Relaxed surfaces of Ru2TaSn (I4/mmm)

Miller indices refer to the conventional cell with roughly a = 4.3 Å, c = 6.9 Å. A slab's termination, or an adsorbate's site, needn't be the most stable one. Unless it was free, the lattice is the bulk crystal's, which may come from another functional.

A (112) slab (14 Ru, 7 Sn and 7 Ta atoms), relaxed in r2SCAN:
28
Lattice="4.6055 0 0 0 6.073 0 0 0 28.5982" pbc="T T F"
Sn 0.392 3.036 7.147
Ta 0.407 0 7.615
Ru 2.688 1.553 7.634
Ru 2.688 4.52 7.634
Ru 0.406 1.529 9.721
Ta 2.73 3.036 9.672
Ru 0.406 4.544 9.721
Sn 2.722 0 9.768
Ta 0.565 0 12.038
Ru 2.822 1.517 11.995
Sn 0.539 3.036 12.02
Ru 2.822 4.556 11.995
Sn 3.205 0 14.299
Ru 0.902 1.52 14.299
Ta 3.205 3.036 14.299
Ru 0.902 4.553 14.299
Ta 1.239 0 16.56
Ru 3.588 1.517 16.603
Sn 1.265 3.036 16.578
Ru 3.588 4.556 16.603
Sn 3.688 0 18.83
Ru 1.398 1.529 18.878
Ta 3.68 3.036 18.926
Ru 1.398 4.544 18.878
Ta 1.397 0 20.983
Ru 3.722 1.553 20.964
Ru 3.722 4.52 20.964
Sn 1.413 3.036 21.451

A (213) slab (28 Ru, 14 Sn and 14 Ta atoms), relaxed in r2SCAN:
56
Lattice="9.211 0 0 2.002 9.3912 0 0 0 25.2345" pbc="T T F"
Ta 0.62 0.06 7.819
Sn 9.727 3.133 7.852
Sn 5.138 2.889 8.008
Ru 7.623 1.52 8.092
Ru 2.674 1.553 8.112
Ru 7.366 4.321 8.765
Ru 2.833 4.353 8.758
Ta 5.059 5.713 9.045
Ta 9.694 5.765 9.08
Sn 5.124 8.646 9.259
Ru 2.692 7.383 9.36
Sn 9.445 8.685 9.406
Ru 7.31 7.188 9.496
Ru 0.593 0.906 10.086
Ru 5.195 0.891 10.093
Ta 7.48 2.344 10.383
Ta 2.87 2.35 10.405
Ru 5.115 3.837 10.796
Ru 9.73 3.835 10.813
Sn 2.775 5.31 11.203
Sn 7.405 5.267 11.238
Ru 5.024 6.777 11.48
Ru 9.675 6.781 11.498
Ta 2.708 8.275 11.82
Ta 7.283 8.271 11.785
Ru 2.914 0.323 12.161
Ru 7.568 0.337 12.156
Sn 5.21 1.808 12.574
Sn 0.598 1.863 12.661
Ru 2.895 3.348 13.073
Ru 7.452 3.334 13.079
Ta 5.103 4.787 13.414
Ta 9.738 4.791 13.449
Ru 7.346 6.281 13.737
Ru 2.787 6.285 13.755
Sn 5.035 7.752 14.032
Sn 9.616 7.795 13.997
Ru 2.695 9.225 14.438
Ru 7.292 9.227 14.421
Ta 2.938 1.321 14.829
Ta 7.54 1.326 14.851
Ru 0.614 2.78 15.141
Ru 5.215 2.765 15.148
Ru 9.712 5.874 15.738
Sn 7.577 4.377 15.828
Ru 5.118 5.679 15.875
Sn 2.687 4.416 15.976
Ta 2.751 7.349 16.189
Ta 7.328 7.297 16.155
Ru 4.978 8.709 16.477
Ru 9.655 8.741 16.469
Ru 3.134 2.118 17.123
Ru 7.397 2.151 17.143
Sn 0.671 0.782 17.227
Sn 5.292 0.538 17.382
Ta 5.188 3.611 17.415

A (114) slab (14 Ru, 7 Sn and 7 Ta atoms), relaxed in r2SCAN:
28
Lattice="6.073 0 0 3.0365 6.9908 0 0 0 25.4283" pbc="T T F"
Ru 4.703 4.519 7.868
Sn 6.172 6.664 7.976
Ta 3.137 6.459 8.501
Ru 4.556 1.523 9.231
Ru 1.469 1.449 9.279
Sn 2.887 3.639 9.509
Ta 6.041 3.697 9.736
Ru 4.551 5.768 10.534
Ru 7.605 5.779 10.542
Ta 3.035 0.902 11.222
Sn 6.049 0.925 11.353
Ru 4.533 3.065 11.906
Ru 1.532 3.061 11.973
Ta 3.036 5.145 12.714
Sn 6.073 5.145 12.714
Ru 1.504 0.239 13.455
Ru 4.576 0.235 13.522
Sn 3.061 2.375 14.076
Ta 6.074 2.398 14.206
Ru 4.541 4.512 14.886
Ru 7.595 4.522 14.894
Ta 6.105 6.594 15.693
Sn 3.186 6.652 15.92
Ru 1.568 1.851 16.149
Ru 4.553 1.778 16.197
Ta 2.936 3.832 16.927
Sn 5.974 3.626 17.452
Ru 7.443 5.772 17.561

A (102) slab (16 Ru, 8 Sn and 8 Ta atoms), relaxed in r2SCAN:
32
Lattice="4.2942 0 0 0 11.0328 0 0 0 24.3344" pbc="T T F"
Sn 2.147 9.65 7.399
Ta 2.147 4.349 7.729
Ru 2.147 6.979 7.74
Ru 2.147 1.291 7.757
Sn 0 2.416 8.612
Ru 0 5.152 8.838
Ta 0 7.985 8.788
Ru 0 10.591 8.929
Ta 2.147 0.647 10.096
Ru 2.147 3.469 10.141
Sn 2.147 6.251 10.232
Ru 2.147 8.971 10.271
Ru 0 1.69 11.418
Ta 0 4.382 11.465
Sn 0 9.977 11.527
Ru 0 7.208 11.557
Sn 2.147 2.562 12.808
Ru 2.147 5.331 12.777
Ta 2.147 8.158 12.87
Ru 2.147 10.849 12.917
Ru 0 3.568 14.063
Sn 0 6.288 14.103
Ta 0 0.859 14.239
Ru 0 9.07 14.194
Ru 2.147 1.948 15.405
Ta 2.147 4.554 15.546
Ru 2.147 7.387 15.496
Sn 2.147 10.123 15.722
Ru 0 0.215 16.578
Ru 0 5.56 16.595
Ta 0 8.19 16.605
Sn 0 2.889 16.935
